Relaxed structures from a DFT study of Ge on Ga's site at the threading screw (c-type) dislocation in GaN (P63mc)

They can include metastable forms and reference structures, such as a clean host or a free molecule. Learned potentials proposed many of the starting structures, and made any amorphous part.

The defect in the dipole's cell (Ga335GeN336, net moment 1 μB), relaxed in r2SCAN:
672
Lattice="17.5781 -19.2567 2.5678 20.6375 19.2567 -2.5087 0 0 10.3674" pbc="T T T"
N 15.393 13.275 -1.379
N 16.973 10.524 -1.333
N 23.313 10.565 -1.302
N 24.895 13.331 -1.289
N 20.141 10.551 -1.239
N 18.548 13.311 -1.18
N 21.721 13.325 -1.155
N 23.29 16.095 -0.985
Ga 13.752 8.69 -0.914
Ga 26.522 8.732 -0.889
N 20.115 16.085 -0.937
Ga 15.353 11.435 -0.791
Ga 15.346 5.944 -0.658
Ga 24.923 5.99 -0.681
Ga 16.945 8.695 -0.68
Ga 23.329 8.729 -0.667
Ga 24.925 11.479 -0.731
Ga 20.137 8.716 -0.596
Ga 18.537 11.457 -0.612
Ga 21.731 11.471 -0.593
Ga 16.934 14.203 -0.56
Ga 18.544 5.959 -0.509
Ga 21.735 5.977 -0.514
Ga 20.126 14.213 -0.452
Ga 23.32 14.223 -0.505
Ga 23.331 3.24 -0.351
Ga 16.957 3.209 -0.328
Ga 20.149 3.222 -0.281
N 4.245 3.24 -0.247
Ga 18.516 16.956 -0.226
Ga 21.701 16.965 -0.217
Ga 12.199 0.46 0.02
Ga 15.389 0.465 -0.01
Ga 18.575 0.468 0.001
Ga 21.753 0.48 0.006
Ga 24.911 0.508 -0.029
N 32.807 3.212 0.015
N 7.493 3.228 0.06
N 9.262 0.387 0.235
Ga 2.629 2.288 0.236
Ga 23.393 -2.265 0.375
Ga 5.825 2.286 0.355
Ga 34.456 2.261 0.4
N 28.242 -3.215 0.471
Ga 13.828 -2.284 0.481
N 9.052 5.947 0.502
N 31.23 5.968 0.479
Ga 26.585 -2.258 0.61
N 29.573 3.221 0.642
Ga 31.254 2.304 0.706
N 10.621 8.7 0.696
N 29.657 8.734 0.736
Ga 24.991 -5.018 0.775
N 8.948 -3.144 0.777
N 10.739 3.211 0.808
N 7.43 -5.923 0.92
Ga 12.245 -5.022 0.908
Ga 10.635 -2.243 0.938
Ga 9.049 2.384 0.873
Ga 7.393 5.03 0.873
Ga 32.873 5.025 0.859
N 28.062 5.973 0.928
N 12.222 5.94 0.972
N 13.794 8.692 1.042
Ga 10.652 -7.768 1.142
Ga 26.57 -7.789 1.078
Ga 8.986 7.776 1.15
N 26.485 8.737 1.067
Ga 28.157 -5.017 1.184
N 31.428 -3.237 1.183
N 15.392 11.436 1.162
N 24.898 11.5 1.225
N 5.812 -3.162 1.318
N 26.483 3.192 1.326
Ga 29.708 5.034 1.316
N 15.373 5.916 1.299
N 24.899 5.964 1.273
N 16.966 8.684 1.274
N 23.312 8.726 1.287
N 18.552 11.464 1.342
Ga 29.741 -7.803 1.448
Ga 9.063 -4.982 1.363
N 13.802 3.134 1.437
Ga 10.582 5.021 1.391
N 18.553 5.931 1.446
N 21.73 5.95 1.44
N 20.138 8.707 1.358
N 21.724 11.483 1.36
N 16.973 14.224 1.394
N 23.306 14.255 1.45
Ga 7.478 -7.768 1.498
N 34.526 -3.173 1.536
Ga 29.8 -2.179 1.512
Ga 12.164 7.782 1.538
Ga 28.114 7.81 1.544
N 20.135 14.238 1.502
N 16.974 3.163 1.629
N 23.332 3.186 1.606
Ga 31.34 -5.073 1.707
N 7.16 -0.37 1.665
N 28.243 0.396 1.723
N 20.155 3.178 1.675
Ga 13.757 10.531 1.651
Ga 26.522 10.57 1.716
N 18.541 16.994 1.727
N 21.708 17.003 1.738
Ga 5.875 -5.029 1.786
N 4.16 -0.389 1.81
Ga 28.11 2.325 1.839
Ga 26.524 5.068 1.811
Ga 15.348 7.778 1.841
Ga 24.929 7.817 1.846
Ga 7.395 -2.251 1.89
N 1.016 -0.408 1.861
N 32.857 -0.379 1.889
N 36.056 -0.41 1.935
N 15.416 0.392 1.946
N 24.98 0.417 1.934
Ga 13.752 5.024 1.868
Ga 16.951 10.523 1.898
Ga 23.332 10.563 1.928
Ga 15.368 13.251 1.854
Ga 24.927 13.321 1.939
N 12.252 0.288 1.975
N 18.593 0.416 1.957
N 21.779 0.425 1.963
Ga 18.546 7.788 1.998
Ga 21.738 7.806 2
Ga 20.139 10.547 1.991
Ga 18.54 13.287 2.049
N 29.507 -0.189 2.144
Ga 12.23 2.217 2.054
Ga 16.951 5.039 2.096
Ga 23.337 5.062 2.079
Ga 21.731 13.304 2.074
Ga 4.246 -2.278 2.191
Ga 32.903 -2.31 2.174
N 2.616 2.352 2.193
Ga 20.146 5.05 2.16
Ga 23.318 16.059 2.242
N 15.391 -16.03 2.316
N 18.605 -16.023 2.256
N 17.021 -2.338 2.276
N 20.214 -2.327 2.257
N 23.42 -2.323 2.334
Ga 8.804 0.343 2.311
Ga 15.383 2.285 2.316
Ga 24.937 2.316 2.27
N 5.803 2.38 2.305
Ga 20.122 16.042 2.291
N 13.839 -2.362 2.432
Ga 18.566 2.298 2.393
Ga 21.753 2.308 2.389
N 34.439 2.34 2.36
N 16.999 -13.29 2.507
N 20.21 -13.285 2.513
N 18.618 -5.072 2.482
N 21.818 -5.063 2.529
N 18.609 -10.549 2.607
N 17.013 -7.813 2.63
N 20.216 -7.807 2.615
N 15.422 -5.081 2.583
N 26.657 -2.334 2.584
Ga 2.596 0.462 2.595
Ga 5.714 0.474 2.587
N 13.789 -13.292 2.659
N 23.425 -13.29 2.692
N 15.403 -10.553 2.686
N 21.817 -10.546 2.683
N 25.019 -5.049 2.731
Ga 17.009 -0.455 2.697
Ga 20.187 -0.446 2.696
Ga 23.376 -0.432 2.717
Ga 26.575 -0.423 2.731
Ga 34.467 0.436 2.708
Ga 37.647 0.452 2.677
Ga 31.354 0.571 2.715
N 31.237 2.458 2.67
Ga 17.011 -16.975 2.81
N 13.814 -7.815 2.796
N 23.418 -7.8 2.752
Ga 13.848 -0.46 2.751
N 8.963 2.27 2.829
N 7.422 5.059 2.827
N 32.852 5.087 2.815
N 25.018 -10.551 2.916
N 12.201 -10.536 2.912
N 12.234 -5.09 2.86
N 10.68 -2.421 2.898
N 26.607 -7.797 3.035
Ga 18.621 -3.202 2.974
Ga 21.81 -3.19 3.008
Ga 4.2 3.212 2.979
Ga 15.416 -14.228 3.132
Ga 18.606 -14.222 3.063
Ga 21.792 -14.22 3.149
N 10.611 -7.769 3.099
N 28.212 -5.058 3.144
Ga 15.447 -3.21 3.065
Ga 10.717 -0.535 3.106
N 9.033 7.764 3.108
Ga 17.017 -11.472 3.239
Ga 20.203 -11.465 3.24
Ga 17.031 -5.961 3.202
Ga 20.214 -5.951 3.179
Ga 25.012 -3.165 3.178
Ga 15.432 -8.72 3.342
Ga 18.617 -8.712 3.256
Ga 21.801 -8.706 3.321
Ga 23.399 -5.94 3.305
N 9.01 -4.99 3.324
Ga 7.376 3.179 3.272
Ga 32.886 3.213 3.252
N 29.634 5.047 3.276
Ga 13.828 -11.469 3.39
Ga 23.386 -11.467 3.402
N 29.788 -7.805 3.405
Ga 13.856 -5.973 3.383
Ga 12.304 -3.24 3.364
N 10.627 4.969 3.353
Ga 24.979 -8.71 3.536
N 7.434 -7.751 3.456
N 29.948 -2.445 3.465
N 12.205 7.749 3.496
N 28.068 7.804 3.501
Ga 12.241 -8.703 3.571
Ga 26.567 -5.947 3.602
N 13.791 10.525 3.607
Ga 10.651 -11.463 3.683
Ga 10.656 -5.931 3.727
N 31.415 -5.093 3.656
N 5.843 -4.978 3.744
Ga 28.215 -3.219 3.686
Ga 8.979 5.924 3.727
Ga 31.292 5.953 3.705
N 26.487 10.57 3.672
N 7.427 -2.171 3.849
N 27.957 2.285 3.787
N 13.797 4.983 3.826
N 26.459 5.056 3.765
N 15.378 7.761 3.797
N 24.895 7.81 3.8
N 15.376 13.3 3.806
Ga 9.064 -8.691 3.902
Ga 28.151 -8.718 3.869
Ga 29.636 3.225 3.887
Ga 10.573 8.696 3.923
N 16.966 10.534 3.851
N 20.138 10.554 3.945
N 23.311 10.567 3.882
N 24.893 13.332 3.895
Ga 29.748 -5.976 4.039
Ga 9.079 -3.163 3.981
N 12.242 2.175 3.998
Ga 10.565 3.136 4
N 23.305 5.042 4.032
N 18.554 7.778 3.951
N 21.725 7.797 3.954
Ga 29.703 8.725 3.963
N 18.541 13.315 4.004
N 21.718 13.327 4.029
Ga 7.478 -5.927 4.147
N 32.981 -2.267 4.123
N 4.251 -2.232 4.147
N 16.968 5.01 4.051
N 20.141 5.027 4.113
Ga 29.726 -0.685 4.186
N 24.873 2.286 4.222
Ga 12.155 5.928 4.199
Ga 28.106 5.981 4.157
N 20.106 16.087 4.247
N 23.286 16.096 4.199
N 15.385 2.245 4.269
N 18.561 2.264 4.347
N 21.728 2.275 4.342
Ga 13.75 8.695 4.269
Ga 26.52 8.734 4.296
Ga 31.379 -3.302 4.41
Ga 15.344 11.451 4.391
Ga 5.893 -3.174 4.542
N 2.638 0.501 4.548
N 5.844 0.535 4.52
Ga 15.345 5.946 4.526
Ga 24.918 5.995 4.504
Ga 16.941 8.701 4.503
Ga 23.327 8.732 4.517
Ga 24.924 11.48 4.453
N 37.663 0.49 4.632
Ga 26.498 3.269 4.559
Ga 20.134 8.718 4.588
Ga 18.534 11.46 4.571
Ga 21.729 11.473 4.59
Ga 16.928 14.21 4.624
N 13.778 -0.509 4.708
N 16.98 -0.492 4.652
N 20.16 -0.483 4.65
N 23.314 -0.478 4.67
N 26.393 -0.478 4.688
N 31.314 0.43 4.659
N 34.482 0.478 4.662
Ga 13.744 3.197 4.66
Ga 18.542 5.962 4.675
Ga 21.732 5.98 4.67
Ga 20.122 14.215 4.732
Ga 23.318 14.224 4.679
N 17.002 -16.918 4.767
Ga 34.516 -3.231 4.762
Ga 23.323 3.246 4.833
N 18.604 -3.227 4.93
Ga 7.503 -0.403 4.904
Ga 27.981 0.539 4.907
N 4.245 3.24 4.936
Ga 16.955 3.211 4.855
Ga 20.144 3.224 4.903
N 18.603 -14.175 5.018
N 15.396 -3.232 5.022
N 21.811 -3.222 4.965
Ga 4.252 -0.448 5.043
Ga 18.503 16.957 4.956
Ga 21.696 16.966 4.966
N 15.404 -14.182 5.088
N 21.801 -14.166 5.103
N 20.218 -5.963 5.133
N 25.022 -3.216 5.138
Ga 1.049 -0.461 5.09
Ga 32.88 -0.507 5.109
N 10.464 -0.406 5.088
N 17.007 -11.443 5.193
N 20.21 -11.438 5.194
N 18.613 -8.703 5.209
N 17.01 -5.967 5.156
Ga 36.076 -0.477 5.162
Ga 12.198 0.461 5.204
Ga 15.386 0.465 5.174
Ga 18.57 0.469 5.185
Ga 21.739 0.482 5.19
Ga 24.876 0.517 5.162
N 7.493 3.228 5.244
N 32.809 3.212 5.209
N 13.806 -11.44 5.346
N 15.407 -8.704 5.296
N 21.819 -8.703 5.275
N 13.799 -5.962 5.34
N 23.427 -5.962 5.262
N 12.168 -3.205 5.327
N 23.413 -11.449 5.356
N 9.262 0.387 5.419
Ga 2.629 2.288 5.42
Ga 15.414 -16.062 5.541
Ga 18.599 -16.051 5.484
N 12.201 -8.699 5.528
N 25.021 -8.717 5.493
Ga 17.011 -2.285 5.504
Ga 20.2 -2.279 5.484
Ga 5.825 2.286 5.539
N 10.609 -11.457 5.64
N 26.627 -5.956 5.561
Ga 23.388 -2.264 5.557
Ga 34.456 2.257 5.583
Ga 17.012 -13.303 5.736
Ga 20.194 -13.295 5.742
N 10.592 -5.932 5.686
Ga 18.616 -5.035 5.712
N 28.257 -3.168 5.652
Ga 13.827 -2.283 5.664
N 9.052 5.947 5.686
N 31.233 5.968 5.663
Ga 18.609 -10.544 5.837
N 28.2 -8.731 5.827
Ga 20.209 -7.787 5.845
Ga 15.43 -5.038 5.813
Ga 21.804 -5.029 5.758
Ga 26.571 -2.242 5.781
N 29.594 3.21 5.832
Ga 13.836 -13.296 5.888
Ga 23.377 -13.302 5.918
Ga 15.426 -10.545 5.916
Ga 21.795 -10.542 5.912
N 9.021 -8.695 5.858
Ga 17.022 -7.79 5.86
Ga 31.259 2.223 5.85
N 10.621 8.701 5.879
N 29.658 8.733 5.92
Ga 13.835 -7.789 6.026
Ga 23.395 -7.785 5.981
N 29.791 -5.961 5.994
Ga 24.986 -5.016 5.961
N 8.947 -3.144 5.961
N 10.738 3.211 5.992
Ga 32.87 5.016 6.045
Ga 24.981 -10.553 6.143
Ga 12.24 -10.541 6.139
N 7.429 -5.922 6.104
Ga 12.245 -5.021 6.092
Ga 10.634 -2.243 6.122
Ga 9.049 2.383 6.057
Ga 7.393 5.03 6.057
N 28.067 5.968 6.112
N 12.222 5.941 6.156
N 13.794 8.692 6.225
Ga 10.652 -7.767 6.326
Ga 26.572 -7.782 6.261
N 31.352 -3.161 6.35
Ga 8.986 7.777 6.333
N 26.487 8.734 6.251
N 15.391 11.438 6.344
Ga 28.156 -4.993 6.361
N 24.899 11.499 6.408
Ga 9.063 -4.982 6.547
N 5.81 -3.162 6.502
N 26.495 3.183 6.517
Ga 29.716 5.025 6.496
N 15.373 5.917 6.483
N 24.903 5.96 6.459
N 16.965 8.685 6.457
N 20.139 8.707 6.542
N 23.313 8.724 6.471
N 18.553 11.464 6.525
N 21.724 11.482 6.544
Ga 29.739 -7.794 6.632
N 13.801 3.134 6.621
Ga 10.582 5.021 6.575
N 18.553 5.931 6.629
N 21.731 5.949 6.625
N 16.974 14.225 6.578
N 23.307 14.254 6.633
Ga 7.478 -7.767 6.682
N 34.504 -3.168 6.72
Ga 29.715 -2.162 6.73
Ga 12.164 7.782 6.721
Ga 28.116 7.806 6.727
N 20.135 14.238 6.685
N 7.159 -0.37 6.849
N 16.974 3.163 6.813
N 23.334 3.185 6.79
Ga 13.757 10.53 6.835
Ga 31.319 -5.033 6.872
N 28.228 0.369 6.896
N 20.156 3.178 6.859
Ga 26.523 10.569 6.9
N 18.544 16.995 6.91
N 21.71 17.003 6.921
Ga 5.874 -5.028 6.97
N 1.011 -0.408 7.046
N 4.157 -0.389 6.994
Ga 28.133 2.306 7
Ga 26.53 5.063 6.994
Ga 15.348 7.778 7.025
Ga 24.93 7.815 7.03
Ga 15.369 13.251 7.036
Ga 7.394 -2.251 7.074
N 32.818 -0.374 7.082
N 36.042 -0.409 7.121
N 15.416 0.392 7.13
N 18.592 0.416 7.141
N 21.778 0.424 7.148
N 24.977 0.416 7.125
Ga 13.752 5.024 7.052
Ga 16.951 10.523 7.081
Ga 23.333 10.562 7.112
Ga 24.927 13.321 7.122
N 29.496 -0.269 7.168
N 12.252 0.288 7.159
Ga 12.23 2.217 7.237
Ga 18.546 7.788 7.182
Ga 21.739 7.806 7.184
Ga 20.139 10.547 7.175
Ga 18.541 13.286 7.234
Ga 16.951 5.039 7.28
Ga 20.147 5.05 7.344
Ga 23.339 5.061 7.263
Ga 21.731 13.304 7.257
N 18.605 -16.024 7.44
Ga 4.244 -2.278 7.375
N 20.214 -2.327 7.44
Ga 32.88 -2.292 7.354
N 2.614 2.351 7.376
Ga 23.319 16.059 7.425
N 15.392 -16.031 7.499
N 17.02 -2.338 7.459
N 23.419 -2.323 7.516
Ga 8.803 0.343 7.495
Ga 15.383 2.285 7.5
Ga 24.942 2.315 7.454
N 34.433 2.337 7.541
N 5.801 2.38 7.489
Ga 20.125 16.043 7.474
N 13.839 -2.362 7.616
Ga 18.567 2.298 7.577
Ga 21.755 2.308 7.573
N 16.999 -13.291 7.691
N 20.21 -13.285 7.696
N 18.618 -5.072 7.666
N 21.818 -5.063 7.713
N 13.788 -13.292 7.845
N 18.609 -10.549 7.791
N 17.013 -7.813 7.813
N 20.216 -7.807 7.799
N 15.422 -5.081 7.767
N 26.655 -2.338 7.762
Ga 2.592 0.462 7.778
Ga 5.712 0.474 7.771
N 23.425 -13.29 7.876
N 15.403 -10.553 7.87
N 21.817 -10.546 7.867
N 23.418 -7.8 7.936
N 25.019 -5.049 7.917
Ga 13.848 -0.46 7.935
Ga 17.009 -0.455 7.881
Ga 20.187 -0.446 7.881
Ga 23.376 -0.433 7.902
Ga 26.582 -0.428 7.906
Ga 34.439 0.435 7.882
Ga 31.211 0.479 7.88
Ga 37.638 0.451 7.86
N 31.211 2.384 7.85
Ga 17.011 -16.976 7.994
N 13.814 -7.815 7.979
N 12.234 -5.09 8.044
N 8.963 2.269 8.013
N 7.421 5.058 8.011
N 32.841 5.063 8
N 25.019 -10.55 8.099
N 12.201 -10.536 8.096
N 10.68 -2.422 8.082
Ga 18.605 -14.222 8.247
N 26.609 -7.795 8.217
Ga 15.447 -3.211 8.249
Ga 18.621 -3.202 8.158
Ga 21.81 -3.19 8.191
Ga 4.199 3.212 8.162
Ga 15.415 -14.23 8.316
Ga 21.792 -14.22 8.333
N 10.611 -7.77 8.283
N 28.22 -5.051 8.32
Ga 10.717 -0.535 8.29
N 9.032 7.763 8.291
Ga 17.016 -11.472 8.423
Ga 20.203 -11.466 8.424
Ga 18.617 -8.713 8.439
Ga 17.031 -5.961 8.386
Ga 20.214 -5.951 8.363
Ga 25.013 -3.165 8.362
Ga 32.855 3.175 8.415
Ga 15.432 -8.72 8.526
Ga 21.802 -8.706 8.505
Ga 23.399 -5.941 8.49
N 9.011 -4.99 8.508
Ga 12.304 -3.24 8.547
Ga 7.375 3.178 8.456
N 10.627 4.968 8.537
N 29.635 5.037 8.457
Ga 13.828 -11.471 8.575
Ga 23.386 -11.467 8.586
N 7.434 -7.752 8.64
N 29.788 -7.803 8.589
Ga 13.856 -5.973 8.567
Ga 24.981 -8.709 8.719
N 29.962 -2.4 8.689
N 12.206 7.746 8.679
N 28.07 7.799 8.684
Ga 12.241 -8.703 8.755
Ga 26.571 -5.945 8.784
N 31.416 -5.085 8.823
N 13.795 10.517 8.791
Ga 10.652 -11.465 8.867
Ga 10.656 -5.932 8.91
N 5.844 -4.979 8.928
Ga 28.215 -3.223 8.887
N 26.467 5.045 8.948
Ga 8.979 5.922 8.91
Ga 31.291 5.947 8.887
N 26.488 10.567 8.855
N 7.428 -2.171 9.033
N 27.977 2.258 8.965
N 13.798 4.982 9.009
N 15.38 7.757 8.981
N 24.898 7.805 8.984
Ga 9.064 -8.692 9.085
Ga 28.152 -8.717 9.053
Ga 29.655 3.211 9.052
N 18.557 7.774 9.135
N 21.728 7.794 9.137
Ga 10.573 8.693 9.107
Ga 29.704 8.723 9.147
Ga 29.753 -5.974 9.223
Ga 9.079 -3.164 9.165
N 12.243 2.175 9.182
Ga 10.566 3.135 9.184
N 16.97 5.008 9.235
N 23.31 5.038 9.216
Ga 7.478 -5.928 9.331
N 32.99 -2.266 9.306
N 4.252 -2.232 9.331
N 20.144 5.024 9.297
Ga 28.11 5.976 9.34
N 24.884 2.28 9.405
Ga 12.155 5.926 9.383
N 15.386 2.244 9.453
N 18.564 2.263 9.531
N 21.735 2.273 9.526
Ga 31.404 -3.321 9.615
Ga 5.894 -3.174 9.726
N 2.639 0.502 9.731
N 5.845 0.535 9.703
Ga 26.509 3.26 9.739
Ge 29.855 -0.835 9.804
N 16.983 -0.492 9.836
N 20.169 -0.483 9.835
N 31.31 0.395 9.843
N 34.488 0.488 9.839
N 37.665 0.492 9.814
Ga 13.745 3.196 9.844
Ga 34.524 -3.233 9.947
N 13.779 -0.509 9.892
N 23.337 -0.478 9.856
N 26.462 -0.471 9.875
N 16.997 -16.918 9.951
Ga 28.037 0.561 10.047
N 18.606 -3.227 10.113
N 21.814 -3.221 10.148
Ga 7.504 -0.403 10.087
N 18.602 -14.176 10.202
N 15.397 -3.232 10.205
Ga 4.253 -0.448 10.227
N 15.401 -14.185 10.271
N 21.8 -14.167 10.286
N 17.01 -5.967 10.34
N 20.218 -5.963 10.317
N 25.027 -3.213 10.323
Ga 1.05 -0.46 10.273
Ga 32.913 -0.511 10.288
Ga 36.08 -0.475 10.342
N 10.464 -0.406 10.271
N 17.006 -11.444 10.377
N 20.209 -11.438 10.378
N 18.613 -8.704 10.393
N 23.427 -5.962 10.446
N 23.412 -11.45 10.54
N 13.803 -11.448 10.53
N 15.406 -8.707 10.48
N 21.819 -8.704 10.459
N 13.799 -5.962 10.524
N 12.169 -3.205 10.511
Ga 15.407 -16.065 10.725
Ga 18.596 -16.052 10.668
N 12.201 -8.701 10.712
N 25.019 -8.721 10.676
N 26.625 -5.969 10.742
Ga 17.012 -2.285 10.688
Ga 20.202 -2.28 10.668
N 10.609 -11.462 10.824
Ga 17.009 -13.305 10.919
Ga 20.193 -13.296 10.925
N 10.592 -5.933 10.87
Ga 18.616 -5.035 10.895
Ga 21.805 -5.028 10.941
Ga 18.608 -10.545 11.021
N 9.021 -8.697 11.042
N 28.2 -8.736 11.01
Ga 17.021 -7.792 11.044
Ga 20.208 -7.787 11.028
Ga 15.43 -5.038 10.997
Ga 13.827 -13.309 11.068
Ga 23.376 -13.303 11.102
Ga 15.423 -10.549 11.099
Ga 21.795 -10.542 11.096
Ga 13.835 -7.79 11.209
Ga 23.395 -7.785 11.164
N 29.8 -5.973 11.179
Ga 24.98 -10.556 11.327
Ga 12.24 -10.544 11.323
